Relaxed structures from a DFT study of an adlayer of atomic F on N-terminated ε-TaN(10-11)

They can include metastable forms and reference structures, such as a clean host or a free molecule. Learned potentials proposed many of the starting structures, and made any amorphous part.

A slab (FN48Ta48), relaxed in rev-vdW-DF2 with the first 56 atoms held:
97
Lattice="10.7408 0 0 0 10.4199 0 0 0 25" pbc="T T F"
N 3.712 1.023 6
N 9.083 3.628 6
N 3.712 6.233 6
N 9.083 8.838 6
Ta 5.541 0 6.553
Ta 0.17 2.605 6.553
Ta 5.541 5.21 6.553
Ta 0.17 7.815 6.553
Ta 2.224 0 6.961
N 7.594 0.559 6.961
Ta 7.594 2.605 6.961
N 2.224 3.164 6.961
Ta 2.224 5.21 6.961
N 7.594 5.769 6.961
Ta 7.594 7.815 6.961
N 2.224 8.374 6.961
Ta 9.648 0 7.369
Ta 4.277 2.605 7.369
Ta 9.648 5.21 7.369
Ta 4.277 7.815 7.369
N 0.735 1.023 7.922
N 6.106 3.628 7.922
N 0.735 6.233 7.922
N 6.106 8.838 7.922
N 5.292 1.023 8.447
N 10.662 3.628 8.447
N 5.292 6.233 8.447
N 10.662 8.838 8.447
Ta 7.12 0 9
Ta 1.75 2.605 9
Ta 7.12 5.21 9
Ta 1.75 7.815 9
Ta 3.803 0 9.408
N 9.174 0.559 9.408
Ta 9.174 2.605 9.408
N 3.803 3.164 9.408
Ta 3.803 5.21 9.408
N 9.174 5.769 9.408
Ta 9.174 7.815 9.408
N 3.803 8.374 9.408
Ta 0.486 0 9.816
Ta 5.857 2.605 9.816
Ta 0.486 5.21 9.816
Ta 5.857 7.815 9.816
N 2.315 1.023 10.369
N 7.685 3.628 10.369
N 2.315 6.233 10.369
N 7.685 8.838 10.369
N 6.872 1.023 10.894
N 1.501 3.628 10.894
N 6.872 6.233 10.894
N 1.501 8.838 10.894
Ta 8.7 0 11.447
Ta 3.33 2.605 11.447
Ta 8.7 5.21 11.447
Ta 3.33 7.815 11.447
Ta 0.015 2.595 11.844
Ta 5.389 5.194 11.85
N 5.375 8.372 11.847
N 0.02 0.555 11.863
N 5.382 3.155 11.855
N 0.008 5.758 11.854
Ta 0.026 7.799 11.855
Ta 5.383 10.415 11.851
Ta 2.085 0.002 12.275
Ta 7.436 2.601 12.263
Ta 2.065 5.204 12.264
Ta 7.435 7.812 12.265
N 3.895 1.032 12.799
N 9.271 3.627 12.792
N 3.903 6.23 12.792
N 9.274 8.835 12.796
N 8.415 0.998 13.332
N 3.041 3.604 13.328
N 8.411 6.209 13.339
N 3.056 8.811 13.406
Ta 10.359 0.031 13.934
Ta 4.976 2.607 13.927
Ta 10.347 5.225 13.933
Ta 4.999 7.814 13.915
N 1.602 0.636 14.259
Ta 1.485 2.621 14.258
N 7.003 3.188 14.313
Ta 6.862 5.197 14.266
N 1.635 5.779 14.321
Ta 1.467 7.786 14.26
N 7.005 8.4 14.323
Ta 6.855 10.411 14.251
Ta 9.095 2.635 14.594
Ta 3.734 5.231 14.59
Ta 9.103 7.843 14.592
Ta 3.703 0.012 14.743
N 5.392 0.977 15.145
N -0.001 8.796 15.147
N 10.729 3.589 15.16
N 5.375 6.189 15.151
F 3.079 9.945 16.471

A slab (FN48Ta48), relaxed in rev-vdW-DF2 with the first 56 atoms held:
97
Lattice="10.7408 0 0 0 10.4199 0 0 0 25" pbc="T T F"
N 3.712 1.023 6
N 9.083 3.628 6
N 3.712 6.233 6
N 9.083 8.838 6
Ta 5.541 0 6.553
Ta 0.17 2.605 6.553
Ta 5.541 5.21 6.553
Ta 0.17 7.815 6.553
Ta 2.224 0 6.961
N 7.594 0.559 6.961
Ta 7.594 2.605 6.961
N 2.224 3.164 6.961
Ta 2.224 5.21 6.961
N 7.594 5.769 6.961
Ta 7.594 7.815 6.961
N 2.224 8.374 6.961
Ta 9.648 0 7.369
Ta 4.277 2.605 7.369
Ta 9.648 5.21 7.369
Ta 4.277 7.815 7.369
N 0.735 1.023 7.922
N 6.106 3.628 7.922
N 0.735 6.233 7.922
N 6.106 8.838 7.922
N 5.292 1.023 8.447
N 10.662 3.628 8.447
N 5.292 6.233 8.447
N 10.662 8.838 8.447
Ta 7.12 0 9
Ta 1.75 2.605 9
Ta 7.12 5.21 9
Ta 1.75 7.815 9
Ta 3.803 0 9.408
N 9.174 0.559 9.408
Ta 9.174 2.605 9.408
N 3.803 3.164 9.408
Ta 3.803 5.21 9.408
N 9.174 5.769 9.408
Ta 9.174 7.815 9.408
N 3.803 8.374 9.408
Ta 0.486 0 9.816
Ta 5.857 2.605 9.816
Ta 0.486 5.21 9.816
Ta 5.857 7.815 9.816
N 2.315 1.023 10.369
N 7.685 3.628 10.369
N 2.315 6.233 10.369
N 7.685 8.838 10.369
N 6.872 1.023 10.894
N 1.501 3.628 10.894
N 6.872 6.233 10.894
N 1.501 8.838 10.894
Ta 8.7 0 11.447
Ta 3.33 2.605 11.447
Ta 8.7 5.21 11.447
Ta 3.33 7.815 11.447
Ta 0.021 2.59 11.849
Ta 5.393 10.404 11.85
N 0.011 0.549 11.853
N 5.378 3.153 11.855
Ta 5.387 5.195 11.854
N 0 5.76 11.86
Ta 0.022 7.799 11.857
N 5.385 8.364 11.86
Ta 2.067 0.005 12.263
Ta 7.436 2.601 12.264
Ta 2.052 5.206 12.273
Ta 7.438 7.811 12.272
N 3.908 1.02 12.792
N 9.283 3.627 12.8
N 3.895 6.234 12.8
N 9.267 8.836 12.796
N 8.415 1.004 13.317
N 3.041 3.607 13.342
N 3.051 8.829 13.319
N 8.408 6.193 13.412
Ta 10.339 0.003 13.928
Ta 4.974 2.618 13.936
Ta 10.34 5.179 13.928
Ta 4.975 7.841 13.932
Ta 6.813 5.183 14.246
Ta 1.529 7.828 14.25
Ta 6.88 0.009 14.272
N 1.638 0.582 14.317
Ta 1.5 2.583 14.269
N 7.002 3.181 14.319
N 1.609 5.806 14.329
N 6.998 8.415 14.317
Ta 3.732 0.034 14.597
Ta 9.103 2.595 14.595
Ta 3.716 5.253 14.6
Ta 9.055 7.891 14.623
N 0.038 8.79 15.125
N 5.376 0.977 15.158
N 0 3.543 15.161
N 5.359 6.194 15.161
F 9.716 6.277 15.745

A slab (F4N48Ta48), relaxed in rev-vdW-DF2 with the first 56 atoms held:
100
Lattice="10.7408 0 0 0 10.4199 0 0 0 25" pbc="T T F"
N 3.712 1.023 6
N 9.083 3.628 6
N 3.712 6.233 6
N 9.083 8.838 6
Ta 5.541 0 6.553
Ta 0.17 2.605 6.553
Ta 5.541 5.21 6.553
Ta 0.17 7.815 6.553
Ta 2.224 0 6.961
N 7.594 0.559 6.961
Ta 7.594 2.605 6.961
N 2.224 3.164 6.961
Ta 2.224 5.21 6.961
N 7.594 5.769 6.961
Ta 7.594 7.815 6.961
N 2.224 8.374 6.961
Ta 9.648 0 7.369
Ta 4.277 2.605 7.369
Ta 9.648 5.21 7.369
Ta 4.277 7.815 7.369
N 0.735 1.023 7.922
N 6.106 3.628 7.922
N 0.735 6.233 7.922
N 6.106 8.838 7.922
N 5.292 1.023 8.447
N 10.662 3.628 8.447
N 5.292 6.233 8.447
N 10.662 8.838 8.447
Ta 7.12 0 9
Ta 1.75 2.605 9
Ta 7.12 5.21 9
Ta 1.75 7.815 9
Ta 3.803 0 9.408
N 9.174 0.559 9.408
Ta 9.174 2.605 9.408
N 3.803 3.164 9.408
Ta 3.803 5.21 9.408
N 9.174 5.769 9.408
Ta 9.174 7.815 9.408
N 3.803 8.374 9.408
Ta 0.486 0 9.816
Ta 5.857 2.605 9.816
Ta 0.486 5.21 9.816
Ta 5.857 7.815 9.816
N 2.315 1.023 10.369
N 7.685 3.628 10.369
N 2.315 6.233 10.369
N 7.685 8.838 10.369
N 6.872 1.023 10.894
N 1.501 3.628 10.894
N 6.872 6.233 10.894
N 1.501 8.838 10.894
Ta 8.7 0 11.447
Ta 3.33 2.605 11.447
Ta 8.7 5.21 11.447
Ta 3.33 7.815 11.447
N 0.016 0.553 11.847
Ta 0.014 2.598 11.845
N 5.387 3.158 11.847
Ta 5.384 5.203 11.845
N 0.016 5.763 11.847
Ta 0.014 7.808 11.845
N 5.387 8.368 11.847
Ta 5.384 10.413 11.845
Ta 7.451 2.601 12.265
Ta 2.081 5.206 12.265
Ta 7.451 7.811 12.266
Ta 2.081 10.416 12.266
N 3.888 1.023 12.793
N 9.258 3.628 12.793
N 3.888 6.233 12.793
N 9.258 8.838 12.793
N 8.431 0.989 13.391
N 3.06 3.594 13.391
N 8.431 6.199 13.391
N 3.06 8.803 13.391
Ta 4.997 2.555 13.904
Ta 10.367 5.16 13.904
Ta 4.997 7.765 13.904
Ta 10.367 10.37 13.904
Ta 1.468 2.567 14.232
Ta 6.839 5.172 14.232
Ta 1.468 7.777 14.232
Ta 6.839 10.382 14.232
N 1.591 0.583 14.257
N 6.961 3.188 14.257
N 1.591 5.793 14.257
N 6.961 8.398 14.257
Ta 9.055 2.594 14.739
Ta 3.684 5.199 14.739
Ta 9.055 7.804 14.74
Ta 3.684 10.409 14.739
N 5.373 0.943 15.135
N 0.003 3.548 15.135
N 5.373 6.153 15.135
N 0.003 8.758 15.135
F 8.436 2.046 16.442
F 3.065 4.652 16.442
F 8.436 7.256 16.442
F 3.066 9.861 16.442

A slab (F4N48Ta48), relaxed in rev-vdW-DF2 with the first 56 atoms held:
100
Lattice="10.7408 0 0 0 10.4199 0 0 0 25" pbc="T T F"
N 3.712 1.023 6
N 9.083 3.628 6
N 3.712 6.233 6
N 9.083 8.838 6
Ta 5.541 0 6.553
Ta 0.17 2.605 6.553
Ta 5.541 5.21 6.553
Ta 0.17 7.815 6.553
Ta 2.224 0 6.961
N 7.594 0.559 6.961
Ta 7.594 2.605 6.961
N 2.224 3.164 6.961
Ta 2.224 5.21 6.961
N 7.594 5.769 6.961
Ta 7.594 7.815 6.961
N 2.224 8.374 6.961
Ta 9.648 0 7.369
Ta 4.277 2.605 7.369
Ta 9.648 5.21 7.369
Ta 4.277 7.815 7.369
N 0.735 1.023 7.922
N 6.106 3.628 7.922
N 0.735 6.233 7.922
N 6.106 8.838 7.922
N 5.292 1.023 8.447
N 10.662 3.628 8.447
N 5.292 6.233 8.447
N 10.662 8.838 8.447
Ta 7.12 0 9
Ta 1.75 2.605 9
Ta 7.12 5.21 9
Ta 1.75 7.815 9
Ta 3.803 0 9.408
N 9.174 0.559 9.408
Ta 9.174 2.605 9.408
N 3.803 3.164 9.408
Ta 3.803 5.21 9.408
N 9.174 5.769 9.408
Ta 9.174 7.815 9.408
N 3.803 8.374 9.408
Ta 0.486 0 9.816
Ta 5.857 2.605 9.816
Ta 0.486 5.21 9.816
Ta 5.857 7.815 9.816
N 2.315 1.023 10.369
N 7.685 3.628 10.369
N 2.315 6.233 10.369
N 7.685 8.838 10.369
N 6.872 1.023 10.894
N 1.501 3.628 10.894
N 6.872 6.233 10.894
N 1.501 8.838 10.894
Ta 8.7 0 11.447
Ta 3.33 2.605 11.447
Ta 8.7 5.21 11.447
Ta 3.33 7.815 11.447
N 0.014 0.552 11.848
Ta 0.016 2.598 11.84
N 5.386 3.159 11.848
Ta 5.375 5.204 11.843
N 5.381 8.364 11.845
N 0.011 5.756 11.862
Ta 0.023 7.799 11.852
Ta 5.391 10.407 11.852
Ta 2.084 0.004 12.265
Ta 7.453 2.6 12.265
Ta 2.068 5.205 12.276
Ta 7.434 7.807 12.263
N 3.897 1.025 12.793
N 9.271 3.631 12.798
N 3.88 6.239 12.797
N 9.26 8.828 12.794
N 8.428 0.995 13.375
N 3.061 3.598 13.394
N 8.413 6.188 13.393
N 3.068 8.821 13.382
Ta 4.999 2.563 13.907
Ta 10.335 5.145 13.92
Ta 4.987 7.769 13.904
Ta 10.359 10.391 13.909
Ta 1.466 2.569 14.227
Ta 6.811 5.179 14.214
Ta 1.506 7.799 14.225
Ta 6.856 10.375 14.244
N 1.599 0.591 14.252
N 6.962 3.199 14.253
N 1.572 5.81 14.263
N 6.991 8.365 14.312
Ta 9.05 7.867 14.616
Ta 3.698 0 14.744
Ta 9.058 2.571 14.745
Ta 3.675 5.211 14.748
N 5.392 0.947 15.134
N 0.003 3.516 15.148
N 5.365 6.161 15.148
N 0.022 8.768 15.11
F 9.705 6.249 15.725
F 8.423 2.076 16.457
F 3.064 4.68 16.459
F 3.077 9.927 16.464

A slab (F4N48Ta48), relaxed in rev-vdW-DF2 with the first 56 atoms held:
100
Lattice="10.7408 0 0 0 10.4199 0 0 0 25" pbc="T T F"
N 3.712 1.023 6
N 9.083 3.628 6
N 3.712 6.233 6
N 9.083 8.838 6
Ta 5.541 0 6.553
Ta 0.17 2.605 6.553
Ta 5.541 5.21 6.553
Ta 0.17 7.815 6.553
Ta 2.224 0 6.961
N 7.594 0.559 6.961
Ta 7.594 2.605 6.961
N 2.224 3.164 6.961
Ta 2.224 5.21 6.961
N 7.594 5.769 6.961
Ta 7.594 7.815 6.961
N 2.224 8.374 6.961
Ta 9.648 0 7.369
Ta 4.277 2.605 7.369
Ta 9.648 5.21 7.369
Ta 4.277 7.815 7.369
N 0.735 1.023 7.922
N 6.106 3.628 7.922
N 0.735 6.233 7.922
N 6.106 8.838 7.922
N 5.292 1.023 8.447
N 10.662 3.628 8.447
N 5.292 6.233 8.447
N 10.662 8.838 8.447
Ta 7.12 0 9
Ta 1.75 2.605 9
Ta 7.12 5.21 9
Ta 1.75 7.815 9
Ta 3.803 0 9.408
N 9.174 0.559 9.408
Ta 9.174 2.605 9.408
N 3.803 3.164 9.408
Ta 3.803 5.21 9.408
N 9.174 5.769 9.408
Ta 9.174 7.815 9.408
N 3.803 8.374 9.408
Ta 0.486 0 9.816
Ta 5.857 2.605 9.816
Ta 0.486 5.21 9.816
Ta 5.857 7.815 9.816
N 2.315 1.023 10.369
N 7.685 3.628 10.369
N 2.315 6.233 10.369
N 7.685 8.838 10.369
N 6.872 1.023 10.894
N 1.501 3.628 10.894
N 6.872 6.233 10.894
N 1.501 8.838 10.894
Ta 8.7 0 11.447
Ta 3.33 2.605 11.447
Ta 8.7 5.21 11.447
Ta 3.33 7.815 11.447
Ta 0.025 2.589 11.847
N 5.381 3.154 11.846
Ta 0.025 7.799 11.847
N 5.381 8.364 11.846
N 0.009 0.545 11.86
Ta 5.383 5.197 11.851
N 0.009 5.755 11.86
Ta 5.383 10.407 11.851
Ta 2.069 0.004 12.276
Ta 7.436 2.595 12.26
Ta 2.069 5.214 12.276
Ta 7.436 7.805 12.26
N 3.889 1.029 12.797
N 9.271 3.621 12.794
N 3.889 6.239 12.797
N 9.27 8.831 12.794
N 8.413 0.981 13.381
N 3.066 3.615 13.384
N 8.413 6.191 13.381
N 3.066 8.824 13.384
Ta 4.99 2.563 13.908
Ta 10.327 5.158 13.922
Ta 4.99 7.773 13.908
Ta 10.327 10.368 13.922
Ta 1.506 2.588 14.225
Ta 6.833 5.166 14.23
Ta 1.506 7.798 14.225
Ta 6.833 10.376 14.23
N 1.581 0.605 14.261
N 6.99 3.161 14.303
N 1.581 5.815 14.261
N 6.99 8.371 14.303
Ta 9.051 2.635 14.618
Ta 9.051 7.845 14.618
Ta 3.69 0.008 14.749
Ta 3.69 5.218 14.749
N 5.386 0.954 15.146
N 0.017 3.529 15.122
N 5.386 6.164 15.146
N 0.017 8.738 15.122
F 9.7 1.039 15.745
F 9.7 6.248 15.745
F 3.077 4.723 16.473
F 3.077 9.932 16.473

A slab (F8N48Ta48), relaxed in rev-vdW-DF2 with the first 56 atoms held:
104
Lattice="10.7408 0 0 0 10.4199 0 0 0 25" pbc="T T F"
N 3.712 1.023 6
N 9.083 3.628 6
N 3.712 6.233 6
N 9.083 8.838 6
Ta 5.541 0 6.553
Ta 0.17 2.605 6.553
Ta 5.541 5.21 6.553
Ta 0.17 7.815 6.553
Ta 2.224 0 6.961
N 7.594 0.559 6.961
Ta 7.594 2.605 6.961
N 2.224 3.164 6.961
Ta 2.224 5.21 6.961
N 7.594 5.769 6.961
Ta 7.594 7.815 6.961
N 2.224 8.374 6.961
Ta 9.648 0 7.369
Ta 4.277 2.605 7.369
Ta 9.648 5.21 7.369
Ta 4.277 7.815 7.369
N 0.735 1.023 7.922
N 6.106 3.628 7.922
N 0.735 6.233 7.922
N 6.106 8.838 7.922
N 5.292 1.023 8.447
N 10.662 3.628 8.447
N 5.292 6.233 8.447
N 10.662 8.838 8.447
Ta 7.12 0 9
Ta 1.75 2.605 9
Ta 7.12 5.21 9
Ta 1.75 7.815 9
Ta 3.803 0 9.408
N 9.174 0.559 9.408
Ta 9.174 2.605 9.408
N 3.803 3.164 9.408
Ta 3.803 5.21 9.408
N 9.174 5.769 9.408
Ta 9.174 7.815 9.408
N 3.803 8.374 9.408
Ta 0.486 0 9.816
Ta 5.857 2.605 9.816
Ta 0.486 5.21 9.816
Ta 5.857 7.815 9.816
N 2.315 1.023 10.369
N 7.685 3.628 10.369
N 2.315 6.233 10.369
N 7.685 8.838 10.369
N 6.872 1.023 10.894
N 1.501 3.628 10.894
N 6.872 6.233 10.894
N 1.501 8.838 10.894
Ta 8.7 0 11.447
Ta 3.33 2.605 11.447
Ta 8.7 5.21 11.447
Ta 3.33 7.815 11.447
Ta 0.01 2.595 11.84
Ta 5.38 5.2 11.84
Ta 0.01 7.805 11.84
Ta 5.38 10.41 11.84
N 0.01 0.548 11.856
N 5.38 3.153 11.856
N 0.01 5.758 11.856
N 5.38 8.363 11.856
Ta 7.45 2.604 12.266
Ta 2.08 5.209 12.266
Ta 7.45 7.814 12.266
Ta 2.08 10.419 12.266
N 3.89 1.02 12.801
N 9.26 3.625 12.801
N 3.89 6.23 12.801
N 9.26 8.835 12.801
N 8.437 1.004 13.427
N 3.066 3.609 13.427
N 8.437 6.214 13.427
N 3.066 8.819 13.427
Ta 4.972 2.541 13.908
Ta 10.342 5.146 13.908
Ta 4.972 7.751 13.908
Ta 10.342 10.356 13.908
N 1.587 0.615 14.218
Ta 1.447 2.591 14.194
N 6.958 3.22 14.218
Ta 6.817 5.196 14.195
N 1.587 5.825 14.218
Ta 1.447 7.801 14.194
N 6.958 8.43 14.218
Ta 6.817 10.406 14.195
Ta 3.602 0.017 14.785
Ta 8.973 2.621 14.785
Ta 3.602 5.226 14.785
Ta 8.973 7.832 14.785
N 5.367 0.905 15.112
N 10.737 3.51 15.111
N 5.367 6.115 15.111
N 10.737 8.72 15.111
F 9.882 0.929 15.682
F 4.512 3.534 15.682
F 9.882 6.139 15.682
F 4.511 8.743 15.682
F 2.86 0.064 16.52
F 8.23 2.669 16.52
F 2.86 5.274 16.52
F 8.23 7.879 16.52

A slab (F8N48Ta48), relaxed in rev-vdW-DF2 with the first 56 atoms held:
104
Lattice="10.7408 0 0 0 10.4199 0 0 0 25" pbc="T T F"
N 3.712 1.023 6
N 9.083 3.628 6
N 3.712 6.233 6
N 9.083 8.838 6
Ta 5.541 0 6.553
Ta 0.17 2.605 6.553
Ta 5.541 5.21 6.553
Ta 0.17 7.815 6.553
Ta 2.224 0 6.961
N 7.594 0.559 6.961
Ta 7.594 2.605 6.961
N 2.224 3.164 6.961
Ta 2.224 5.21 6.961
N 7.594 5.769 6.961
Ta 7.594 7.815 6.961
N 2.224 8.374 6.961
Ta 9.648 0 7.369
Ta 4.277 2.605 7.369
Ta 9.648 5.21 7.369
Ta 4.277 7.815 7.369
N 0.735 1.023 7.922
N 6.106 3.628 7.922
N 0.735 6.233 7.922
N 6.106 8.838 7.922
N 5.292 1.023 8.447
N 10.662 3.628 8.447
N 5.292 6.233 8.447
N 10.662 8.838 8.447
Ta 7.12 0 9
Ta 1.75 2.605 9
Ta 7.12 5.21 9
Ta 1.75 7.815 9
Ta 3.803 0 9.408
N 9.174 0.559 9.408
Ta 9.174 2.605 9.408
N 3.803 3.164 9.408
Ta 3.803 5.21 9.408
N 9.174 5.769 9.408
Ta 9.174 7.815 9.408
N 3.803 8.374 9.408
Ta 0.486 0 9.816
Ta 5.857 2.605 9.816
Ta 0.486 5.21 9.816
Ta 5.857 7.815 9.816
N 2.315 1.023 10.369
N 7.685 3.628 10.369
N 2.315 6.233 10.369
N 7.685 8.838 10.369
N 6.872 1.023 10.894
N 1.501 3.628 10.894
N 6.872 6.233 10.894
N 1.501 8.838 10.894
Ta 8.7 0 11.447
Ta 3.33 2.605 11.447
Ta 8.7 5.21 11.447
Ta 3.33 7.815 11.447
Ta 0.014 2.6 11.834
Ta 5.386 5.197 11.846
Ta 5.377 10.411 11.837
N 0.014 0.54 11.867
N 5.38 3.149 11.855
N 0.015 5.768 11.85
Ta 0.008 7.816 11.856
N 5.378 8.366 11.855
Ta 2.083 0.002 12.262
Ta 7.444 2.605 12.262
Ta 2.085 5.2 12.26
Ta 7.445 7.818 12.267
N 3.885 1.015 12.794
N 9.272 3.641 12.784
N 3.892 6.226 12.797
N 9.251 8.839 12.839
N 8.424 1.027 13.366
N 3.067 3.605 13.428
N 8.444 6.216 13.448
N 3.068 8.816 13.42
Ta 4.962 2.533 13.911
Ta 10.368 5.149 13.896
Ta 4.967 7.747 13.906
Ta 10.369 10.381 13.915
N 1.579 0.597 14.225
Ta 1.446 2.577 14.204
N 6.956 3.196 14.239
Ta 6.822 5.178 14.21
N 1.593 5.812 14.21
Ta 1.477 7.79 14.195
N 6.941 8.407 14.225
Ta 6.828 10.414 14.241
Ta 9.049 2.604 14.741
Ta 3.604 0.016 14.774
Ta 3.599 5.224 14.786
Ta 8.982 7.814 14.814
N 5.373 0.907 15.114
N 0.004 3.512 15.138
N 5.367 6.105 15.108
N 0.022 8.736 15.099
F 8.623 9.965 15.413
F 4.514 3.53 15.683
F 9.927 6.138 15.667
F 4.53 8.752 15.679
F 2.845 0.037 16.507
F 8.462 2.129 16.461
F 2.849 5.254 16.52
F 8.153 7.589 16.501

A slab (F8N48Ta48), relaxed in rev-vdW-DF2 with the first 56 atoms held:
104
Lattice="10.7408 0 0 0 10.4199 0 0 0 25" pbc="T T F"
N 3.712 1.023 6
N 9.083 3.628 6
N 3.712 6.233 6
N 9.083 8.838 6
Ta 5.541 0 6.553
Ta 0.17 2.605 6.553
Ta 5.541 5.21 6.553
Ta 0.17 7.815 6.553
Ta 2.224 0 6.961
N 7.594 0.559 6.961
Ta 7.594 2.605 6.961
N 2.224 3.164 6.961
Ta 2.224 5.21 6.961
N 7.594 5.769 6.961
Ta 7.594 7.815 6.961
N 2.224 8.374 6.961
Ta 9.648 0 7.369
Ta 4.277 2.605 7.369
Ta 9.648 5.21 7.369
Ta 4.277 7.815 7.369
N 0.735 1.023 7.922
N 6.106 3.628 7.922
N 0.735 6.233 7.922
N 6.106 8.838 7.922
N 5.292 1.023 8.447
N 10.662 3.628 8.447
N 5.292 6.233 8.447
N 10.662 8.838 8.447
Ta 7.12 0 9
Ta 1.75 2.605 9
Ta 7.12 5.21 9
Ta 1.75 7.815 9
Ta 3.803 0 9.408
N 9.174 0.559 9.408
Ta 9.174 2.605 9.408
N 3.803 3.164 9.408
Ta 3.803 5.21 9.408
N 9.174 5.769 9.408
Ta 9.174 7.815 9.408
N 3.803 8.374 9.408
Ta 0.486 0 9.816
Ta 5.857 2.605 9.816
Ta 0.486 5.21 9.816
Ta 5.857 7.815 9.816
N 2.315 1.023 10.369
N 7.685 3.628 10.369
N 2.315 6.233 10.369
N 7.685 8.838 10.369
N 6.872 1.023 10.894
N 1.501 3.628 10.894
N 6.872 6.233 10.894
N 1.501 8.838 10.894
Ta 8.7 0 11.447
Ta 3.33 2.605 11.447
Ta 8.7 5.21 11.447
Ta 3.33 7.815 11.447
N 0.016 0.551 11.846
Ta 0.008 2.597 11.846
Ta 5.379 5.204 11.841
Ta 0.012 7.8 11.837
N 5.375 3.156 11.855
N 0.008 5.752 11.859
N 5.384 8.374 11.858
Ta 5.384 10.416 11.852
Ta 7.433 2.603 12.265
Ta 2.077 5.208 12.268
Ta 7.451 7.823 12.273
Ta 2.086 10.419 12.257
N 3.891 1.024 12.798
N 9.251 3.624 12.812
N 3.89 6.234 12.805
N 9.267 8.83 12.794
N 8.443 0.976 13.36
N 3.055 3.609 13.437
N 8.436 6.222 13.431
N 3.064 8.814 13.414
Ta 4.958 2.543 13.922
Ta 10.334 5.144 13.92
Ta 4.979 7.77 13.908
Ta 10.364 10.345 13.895
N 1.603 0.625 14.194
Ta 1.435 2.598 14.21
N 6.95 3.229 14.221
Ta 6.819 5.203 14.194
N 1.58 5.817 14.221
Ta 1.454 7.794 14.189
N 6.964 8.476 14.227
Ta 6.844 0.037 14.292
Ta 8.989 2.537 14.694
Ta 3.596 0.01 14.782
Ta 3.603 5.24 14.784
Ta 8.977 7.85 14.786
N 5.299 0.943 15.137
N 10.693 3.506 15.129
N 5.372 6.124 15.11
N 0.01 8.72 15.106
F 10.079 0.979 15.649
F 4.495 3.556 15.691
F 9.874 6.14 15.688
F 4.513 8.743 15.688
F 7.771 1.457 15.894
F 2.811 0.009 16.505
F 2.862 5.307 16.523
F 8.242 7.899 16.527

A slab (F12N48Ta48), relaxed in rev-vdW-DF2 with the first 56 atoms held:
108
Lattice="10.7408 0 0 0 10.4199 0 0 0 25" pbc="T T F"
N 3.712 1.023 6
N 9.083 3.628 6
N 3.712 6.233 6
N 9.083 8.838 6
Ta 5.541 0 6.553
Ta 0.17 2.605 6.553
Ta 5.541 5.21 6.553
Ta 0.17 7.815 6.553
Ta 2.224 0 6.961
N 7.594 0.559 6.961
Ta 7.594 2.605 6.961
N 2.224 3.164 6.961
Ta 2.224 5.21 6.961
N 7.594 5.769 6.961
Ta 7.594 7.815 6.961
N 2.224 8.374 6.961
Ta 9.648 0 7.369
Ta 4.277 2.605 7.369
Ta 9.648 5.21 7.369
Ta 4.277 7.815 7.369
N 0.735 1.023 7.922
N 6.106 3.628 7.922
N 0.735 6.233 7.922
N 6.106 8.838 7.922
N 5.292 1.023 8.447
N 10.662 3.628 8.447
N 5.292 6.233 8.447
N 10.662 8.838 8.447
Ta 7.12 0 9
Ta 1.75 2.605 9
Ta 7.12 5.21 9
Ta 1.75 7.815 9
Ta 3.803 0 9.408
N 9.174 0.559 9.408
Ta 9.174 2.605 9.408
N 3.803 3.164 9.408
Ta 3.803 5.21 9.408
N 9.174 5.769 9.408
Ta 9.174 7.815 9.408
N 3.803 8.374 9.408
Ta 0.486 0 9.816
Ta 5.857 2.605 9.816
Ta 0.486 5.21 9.816
Ta 5.857 7.815 9.816
N 2.315 1.023 10.369
N 7.685 3.628 10.369
N 2.315 6.233 10.369
N 7.685 8.838 10.369
N 6.872 1.023 10.894
N 1.501 3.628 10.894
N 6.872 6.233 10.894
N 1.501 8.838 10.894
Ta 8.7 0 11.447
Ta 3.33 2.605 11.447
Ta 8.7 5.21 11.447
Ta 3.33 7.815 11.447
Ta 5.38 0.009 11.857
N 0.016 0.561 11.85
Ta 0.01 2.614 11.857
N 5.387 3.166 11.85
Ta 5.381 5.219 11.857
N 0.016 5.771 11.85
Ta 0.01 7.824 11.857
N 5.386 8.376 11.85
Ta 7.458 2.599 12.241
Ta 2.088 5.204 12.241
Ta 7.458 7.809 12.241
Ta 2.087 10.414 12.242
N 3.889 1.036 12.826
N 9.259 3.641 12.827
N 3.889 6.246 12.826
N 9.259 8.851 12.826
N 8.442 1.008 13.437
N 3.072 3.613 13.437
N 8.442 6.218 13.437
N 3.072 8.823 13.437
Ta 5.026 2.573 13.895
Ta 10.396 5.177 13.895
Ta 5.026 7.782 13.895
Ta 10.396 10.387 13.895
N 1.568 0.583 14.147
N 6.939 3.187 14.147
N 1.568 5.792 14.147
N 6.939 8.398 14.147
Ta 6.825 0.001 14.307
Ta 1.454 2.607 14.307
Ta 6.825 5.211 14.307
Ta 1.455 7.816 14.307
Ta 8.972 2.599 14.781
Ta 3.602 5.205 14.779
Ta 8.973 7.81 14.779
Ta 3.602 10.414 14.78
N 5.345 0.961 15.108
N 10.715 3.566 15.108
N 5.346 6.171 15.107
N 10.717 8.776 15.107
F 10.155 1.069 15.643
F 3.007 1.914 15.585
F 4.786 3.675 15.643
F 8.379 4.516 15.585
F 10.157 6.281 15.643
F 3.006 7.122 15.586
F 4.785 8.885 15.643
F 8.376 9.729 15.586
F 7.953 1.934 16.257
F 2.584 4.541 16.256
F 7.954 7.147 16.255
F 2.581 9.75 16.256
